Relaxed structures: monolayer PtTe2 on W(110)

The learned potential PET-MAD placed the sheet on the contact. DFT then relaxed the sheet and the contact's outer planes.

The sheet on a slab of the contact (Pt8Te16W60), relaxed in r2SCAN+rVV10:
84
Lattice="-1.9793 10.2847 0 -9.8965 -3.4282 0 0 0 26.0267" pbc="T T F"
W -9.105 -2.057 7.001
W -6.334 -1.828 7.001
W -10.292 0.457 7.001
W -7.521 0.686 7.001
W -4.75 0.914 7.001
W -1.979 1.143 7.001
W -8.709 3.2 7.001
W -5.938 3.428 7.001
W -3.167 3.657 7.001
W -9.896 5.714 7.001
W -7.125 5.942 7.001
W -4.354 6.171 7.001
W -1.583 6.399 7.001
W -5.542 8.685 7.001
W -2.771 8.913 7.001
W -8.313 -0.686 9.139
W -5.542 -0.457 9.139
W -2.771 -0.229 9.139
W 0 0 9.139
W -9.501 1.828 9.139
W -6.73 2.057 9.139
W -3.959 2.285 9.139
W -1.188 2.514 9.139
W -10.688 4.342 9.139
W -7.917 4.571 9.139
W -5.146 4.799 9.139
W -2.375 5.028 9.139
W -9.105 7.085 9.139
W -6.334 7.314 9.139
W -3.563 7.542 9.139
W -9.105 -2.057 11.364
W -6.334 -1.828 11.364
W -10.292 0.457 11.364
W -7.521 0.686 11.364
W -4.75 0.914 11.364
W -1.979 1.143 11.364
W -8.709 3.2 11.364
W -5.938 3.428 11.364
W -3.167 3.657 11.364
W -9.896 5.714 11.364
W -7.125 5.942 11.364
W -4.354 6.171 11.364
W -1.583 6.399 11.364
W -5.542 8.685 11.364
W -2.771 8.913 11.364
W -9.885 -3.407 13.536
W -2.775 -0.229 13.527
W -9.513 1.835 13.524
W -3.953 2.285 13.49
W -1.19 2.525 13.53
W -10.673 4.352 13.543
W -7.928 4.568 13.531
W -5.16 4.778 13.536
W -2.377 5.009 13.542
W -9.101 7.08 13.489
W -6.335 7.316 13.527
W -3.555 7.537 13.54
W -8.299 -0.667 13.572
W -5.544 -0.457 13.573
W -6.739 2.036 13.572
Te -6.52 -2.108 15.868
Te -4.612 1.196 15.862
Te -0.586 1.241 16.001
Te -8.574 1.281 16.001
Te -6.529 4.666 16
Te -4.501 8.07 16.027
Te -10.519 4.701 16.211
Te -2.61 4.681 16.205
Pt -8.515 -1.012 17.39
Pt -6.558 2.375 17.387
Pt -4.562 -1.035 17.469
Pt -2.608 2.359 17.517
Pt -8.505 5.858 17.519
Pt -10.528 2.407 17.586
Pt -4.592 5.816 17.628
Pt -2.595 9.276 17.635
Te -10.441 0.085 18.942
Te -6.559 0.119 18.857
Te -2.669 0.123 18.925
Te -4.629 3.404 18.89
Te -8.472 3.492 18.943
Te -6.597 7.029 18.924
Te -10.42 7.089 18.891
Te -2.612 6.975 18.956

The sheet on a slab of the contact (Pt8Te16W75), relaxed in r2SCAN+rVV10:
99
Lattice="-1.9793 10.2847 0 -9.8965 -3.4282 0 0 0 28.2522" pbc="T T F"
W -8.313 -0.686 7.022
W -5.542 -0.457 7.022
W -2.771 -0.229 7.022
W 0 0 7.022
W -9.501 1.828 7.022
W -6.73 2.057 7.022
W -3.959 2.285 7.022
W -1.188 2.514 7.022
W -10.688 4.342 7.022
W -7.917 4.571 7.022
W -5.146 4.799 7.022
W -2.375 5.028 7.022
W -9.105 7.085 7.022
W -6.334 7.314 7.022
W -3.563 7.542 7.022
W -9.105 -2.057 9.146
W -6.334 -1.828 9.146
W -10.292 0.457 9.146
W -7.521 0.686 9.146
W -4.75 0.914 9.146
W -1.979 1.143 9.146
W -8.709 3.2 9.146
W -5.938 3.428 9.146
W -3.167 3.657 9.146
W -9.896 5.714 9.146
W -7.125 5.942 9.146
W -4.354 6.171 9.146
W -1.583 6.399 9.146
W -5.542 8.685 9.146
W -2.771 8.913 9.146
W -8.313 -0.686 11.372
W -5.542 -0.457 11.372
W -2.771 -0.229 11.372
W 0 0 11.372
W -9.501 1.828 11.372
W -6.73 2.057 11.372
W -3.959 2.285 11.372
W -1.188 2.514 11.372
W -10.688 4.342 11.372
W -7.917 4.571 11.372
W -5.146 4.799 11.372
W -2.375 5.028 11.372
W -9.105 7.085 11.372
W -6.334 7.314 11.372
W -3.563 7.542 11.372
W -9.105 -2.057 13.584
W -6.334 -1.828 13.584
W -10.292 0.457 13.584
W -7.521 0.686 13.584
W -4.75 0.914 13.584
W -1.979 1.143 13.584
W -8.709 3.2 13.584
W -5.938 3.428 13.584
W -3.167 3.657 13.584
W -9.896 5.714 13.584
W -7.125 5.942 13.584
W -4.354 6.171 13.584
W -1.583 6.399 13.584
W -5.542 8.685 13.584
W -2.771 8.913 13.584
W -8.325 -0.704 15.745
W -2.777 -0.225 15.734
W -9.501 1.83 15.736
W -6.721 2.051 15.749
W -1.196 2.511 15.74
W -7.919 4.571 15.736
W -5.136 4.818 15.745
W -2.374 5.023 15.697
W -9.1 7.087 15.698
W -6.335 7.322 15.74
W -5.543 -0.474 15.751
W -3.945 2.295 15.751
W -10.693 4.345 15.785
W -3.553 7.559 15.78
W -1.989 10.268 15.78
Te -9.771 6.008 18.072
Te -1.782 6.134 18.075
Te -9.704 -0.806 18.212
Te -7.683 2.601 18.232
Te -5.743 6.052 18.212
Te -3.835 9.521 18.218
Te -5.785 -0.79 18.413
Te -3.798 2.652 18.415
Pt -9.736 -3.097 19.601
Pt -3.776 7.227 19.602
Pt -9.72 3.777 19.675
Pt -1.788 3.814 19.727
Pt -7.766 7.172 19.725
Pt -7.766 0.345 19.834
Pt -3.809 0.363 19.802
Pt -5.772 3.8 19.836
Te -7.806 -2.065 21.1
Te -9.773 1.555 21.13
Te -7.824 4.933 21.13
Te -3.705 5.04 21.101
Te -1.817 8.356 21.066
Te -5.792 1.506 21.165
Te -1.752 1.453 21.151
Te -5.706 8.321 21.15
